Relaxed structures: Fm-3m Rb2Te(110) on F-43m InP(110)

1 cell of Rb2Te(110) on 2 of InP(110), with [1-10] along [001]; the film is strained by −1.9% and −1.9% in the plane and +1.9% along its normal. The learned potential PET-MAD placed the film on the substrate, for up to three pairs of terminations. DFT then relaxed up to 6 Å on each side of the interface, with the rest of the substrate held and the rest of the film rigid, and the same atoms of each slab alone.

The interface (22 In, 22 P, 12 Rb and 6 Te atoms), relaxed in r2SCAN+rVV10:
62
Lattice="0 5.886 0 -8.3241 0 0 0 0 53.76" pbc="T T F"
P -6.245 4.235 7.234
P -2.083 4.235 7.234
In -4.165 5.468 7.895
In -0.003 5.468 7.895
In -6.24 2.93 9.454
In -2.079 2.93 9.454
P -8.322 1.466 9.554
P -4.16 1.466 9.554
P -6.242 4.383 11.588
P -2.08 4.383 11.588
In -8.322 5.865 11.648
In -4.16 5.865 11.648
P -4.162 1.472 13.694
P 0 1.472 13.694
In -6.243 2.943 13.694
In -2.081 2.943 13.694
In -4.162 0 15.775
In 0 0 15.775
P -6.243 4.415 15.775
P -2.081 4.415 15.775
P -4.162 1.472 17.856
P 0 1.472 17.856
In -6.243 2.943 17.856
In -2.081 2.943 17.856
In -4.162 0 19.937
In 0 0 19.937
P -6.243 4.415 19.937
P -2.081 4.415 19.937
P -4.162 1.472 22.018
P 0 1.472 22.018
In -6.243 2.943 22.018
In -2.081 2.943 22.018
In 0 0.024 24.134
P -6.262 4.407 24.103
P -2.066 4.411 24.097
In -4.166 5.858 24.057
P -4.168 1.544 26.084
In -2.031 2.948 26.194
In -6.302 2.955 26.211
P -0.003 1.422 26.3
In -4.165 5.55 27.707
P -2.129 4.282 28.343
In -0.013 5.694 28.34
P -6.203 4.296 28.364
Te -0.092 0.419 31.268
Rb -6.341 3.29 31.384
Rb -2.209 3.287 31.364
Rb -6.362 0.343 34.339
Rb -2.142 0.343 34.338
Te -4.255 3.287 34.408
Te -0.091 0.334 37.408
Rb -6.302 3.277 37.408
Rb -2.205 3.278 37.406
Rb -6.367 0.335 40.465
Rb -2.14 0.334 40.466
Te -4.253 3.277 40.467
Rb -6.31 3.281 43.469
Rb -2.2 3.283 43.473
Te -0.099 0.341 43.589
Te -4.264 3.289 46.421
Rb -2.277 0.342 46.542
Rb -6.254 0.349 46.555

The strained slab of Fm-3m Rb2Te(110) alone (12 Rb and 6 Te atoms), relaxed in r2SCAN+rVV10:
18
Lattice="0 5.886 0 -8.3241 0 0 0 0 28.8" pbc="T T F"
Rb -6.443 3.279 6.801
Rb -2.1 3.286 6.78
Te -0.107 0.34 6.918
Te -4.264 3.274 9.753
Rb -6.365 0.336 9.864
Rb -2.153 0.33 9.87
Te -0.09 0.328 12.873
Rb -6.301 3.27 12.873
Rb -2.204 3.271 12.871
Rb -6.366 0.328 15.93
Rb -2.139 0.327 15.932
Te -4.252 3.271 15.932
Rb -6.308 3.274 18.934
Rb -2.198 3.277 18.938
Te -0.097 0.334 19.054
Te -4.262 3.283 21.886
Rb -6.252 0.343 22.02
Rb -2.276 0.335 22.007
